Relaxed crystal structures

Ba(O2)2 (Immm), relaxed in r2SCAN+rVV10:
{"group": "Immm", "cell": {"a": 5.751, "b": 4.827, "c": 5.904}, "sites": [["Ba", "2a", 0, 0, 0], ["O", "8m", 0.3848, 0, 0.2744]]}

Ba(O2)2 (R-3m), relaxed in r2SCAN+rVV10:
{"group": "R-3m", "cell": {"a": 4.785, "c": 10.747}, "sites": [["Ba", "3a", 0, 0, 0], ["O", "6c", 0, 0, 0.2588], ["O", "6c", 0, 0, 0.3823]]}

BaO6 (Ccce), relaxed in r2SCAN+rVV10:
{"group": "Ccce", "origin": 1, "cell": {"a": 6.052, "b": 10.829, "c": 6.115}, "sites": [["Ba", "4a", 0, 0, 0], ["O", "8f", 0, 0.3079, 0], ["O", "16i", 0.1294, 0.3748, 0.1324]]}

BaO6 (C2/m), relaxed in r2SCAN+rVV10:
{"group": "C2/m", "cell": {"a": 8.876, "b": 4.963, "c": 4.85, "beta": 106.66}, "sites": [["Ba", "2a", 0, 0, 0], ["O", "4i", 0.1575, 0, 0.58], ["O", "4i", 0.3092, 0, 0.7247], ["O", "4i", 0.3337, 0, 0.0155]]}

Ba(O2)2 (C2/m), no spin, relaxed in r2SCAN+rVV10:
{"group": "C2/m", "cell": {"a": 6.841, "b": 4.982, "c": 5.144, "beta": 128.57}, "sites": [["Ba", "2a", 0, 0, 0], ["O", "4i", 0.2661, 0, 0.7565], ["O", "4i", 0.4346, 0, 0.7069]]}

Ba2(O2)5 (C2/m), relaxed in r2SCAN+rVV10:
{"group": "C2/m", "cell": {"a": 8.293, "b": 4.775, "c": 9.551, "beta": 104.46}, "sites": [["Ba", "4i", 0.1104, 0, 0.3103], ["O", "4i", 0.8009, 0, 0.3894], ["O", "4i", 0.7574, 0, 0.2445], ["O", "4i", 0.459, 0, 0.3659], ["O", "4i", 0.4185, 0, 0.225], ["O", "4i", 0.0745, 0, -0.0024]]}

Ba3(O2)7 (C2/m), relaxed in r2SCAN+rVV10:
{"group": "C2/m", "cell": {"a": 8.294, "b": 4.78, "c": 13.832, "beta": 111.95}, "sites": [["Ba", "4i", 0.158, 0, 0.2225], ["Ba", "2c", 0, 0, 0.5], ["O", "4i", 0.8622, 0, 0.2812], ["O", "4i", 0.7955, 0, 0.1768], ["O", "4i", 0.5166, 0, 0.2643], ["O", "4i", 0.4538, 0, 0.1628], ["O", "4i", 0.0743, 0, -0.0017], ["O", "4i", 0.2938, 0, 0.4376], ["O", "4i", 0.3589, 0, 0.5411]]}

Ba(O2)2 (P63/mmc), relaxed in r2SCAN+rVV10:
{"group": "P6_3/mmc", "cell": {"a": 4.78, "c": 7.22}, "sites": [["Ba", "2c", "1/3", "2/3", 0.25], ["O", "4f", "1/3", "2/3", 0.6554], ["O", "4e", 0, 0, 0.1606]]}

Ba3(O2)7 (Amm2), relaxed in r2SCAN+rVV10:
{"group": "Amm2", "cell": {"a": 12.75, "b": 4.779, "c": 8.296}, "sites": [["Ba", "4c", 0.2277, 0, 0], ["Ba", "2b", 0.5, 0, 0.3312], ["O", "4c", 0.2818, 0, 0.332], ["O", "4c", 0.1765, 0, 0.334], ["O", "4c", 0.2591, 0, 0.667], ["O", "4c", 0.1571, 0, 0.6669], ["O", "4c", 0.4464, 0, -0.0019], ["O", "4c", 0.4492, 0, 0.6643], ["O", "2a", 0, 0, 0.1064], ["O", "2a", 0, 0, 0.9566]]}

Ba3(O2)7 (Amm2), relaxed in r2SCAN+rVV10:
{"group": "Amm2", "cell": {"a": 12.76, "b": 4.789, "c": 8.277}, "sites": [["Ba", "4c", 0.2278, 0, 0], ["Ba", "2b", 0.5, 0, 0.3346], ["O", "4c", 0.282, 0, 0.3336], ["O", "4c", 0.1768, 0, 0.3328], ["O", "4c", 0.2594, 0, 0.6659], ["O", "4c", 0.1575, 0, 0.6664], ["O", "4c", 0.4464, 0, 0.001], ["O", "4c", 0.4493, 0, 0.668], ["O", "4d", 0, 0.1296, 0.9701]]}

Ba3(O2)7 (Cmmm), relaxed in PBEsol:
{"group": "Cmmm", "cell": {"a": 4.954, "b": 8.048, "c": 12.312}, "sites": [["Ba", "2a", 0, 0, 0], ["Ba", "4l", 0, 0.5, 0.2791], ["O", "4j", 0, 0.4205, 0.5], ["O", "8n", 0, 0.129, 0.3292], ["O", "8n", 0, 0.1381, 0.2225], ["O", "8n", 0, 0.3656, 0.0537]]}

Ba3(O2)7 (C2/m), relaxed in r2SCAN+rVV10:
{"group": "C2/m", "cell": {"a": 5.32, "b": 5.3, "c": 20.636, "beta": 102.94}, "sites": [["Ba", "2a", 0, 0, 0], ["Ba", "4i", 0.6467, 0, 0.1694], ["O", "4i", 0.5317, 0, 0.0368], ["O", "4i", 0.1159, 0, 0.133], ["O", "4i", 0.1792, 0, 0.2067], ["O", "4i", 0.6587, 0, 0.3249], ["O", "4i", 0.8827, 0, 0.3207], ["O", "4i", 0.3636, 0, 0.4273], ["O", "4i", 0.2068, 0, 0.4614]]}

Ba3(O2)7 (C2/m), relaxed in r2SCAN+rVV10:
{"group": "C2/m", "cell": {"a": 5.317, "b": 5.311, "c": 21.209, "beta": 111.54}, "sites": [["Ba", "2a", 0, 0, 0], ["Ba", "4i", 0.7529, 0, 0.1727], ["O", "4i", 0.5551, 0, 0.0375], ["O", "4i", 0.1966, 0, 0.1355], ["O", "4i", 0.3101, 0, 0.2106], ["O", "4i", 0.6949, 0, 0.3582], ["O", "4i", 0.817, 0, 0.3201], ["O", "4i", 0.3073, 0, 0.4267], ["O", "4i", 0.1941, 0, 0.4666]]}

Ba3(O2)4 (Cmmm), relaxed in r2SCAN+rVV10:
{"group": "Cmmm", "cell": {"a": 5.316, "b": 5.327, "c": 12.868}, "sites": [["Ba", "2a", 0, 0, 0], ["Ba", "4l", 0, 0.5, 0.2651], ["O", "4l", 0, 0.5, 0.0574], ["O", "4k", 0, 0, 0.2074], ["O", "4k", 0, 0, 0.3223], ["O", "4j", 0, 0.3847, 0.5]]}

Ba3(O2)4 (P-1), relaxed in r2SCAN+rVV10:
{"group": "P-1", "cell": {"a": 3.764, "b": 3.761, "c": 12.897, "alpha": 87.05, "beta": 82.96, "gamma": 90.04}, "sites": [["Ba", "1a", 0, 0, 0], ["Ba", "2i", 0.3877, 0.4512, 0.2671], ["O", "2i", 0.4764, 0.4896, 0.0579], ["O", "2i", 0.9137, 0.9649, 0.2083], ["O", "2i", 0.8628, 0.9393, 0.3238], ["O", "2i", 0.3738, 0.603, 0.5003]]}
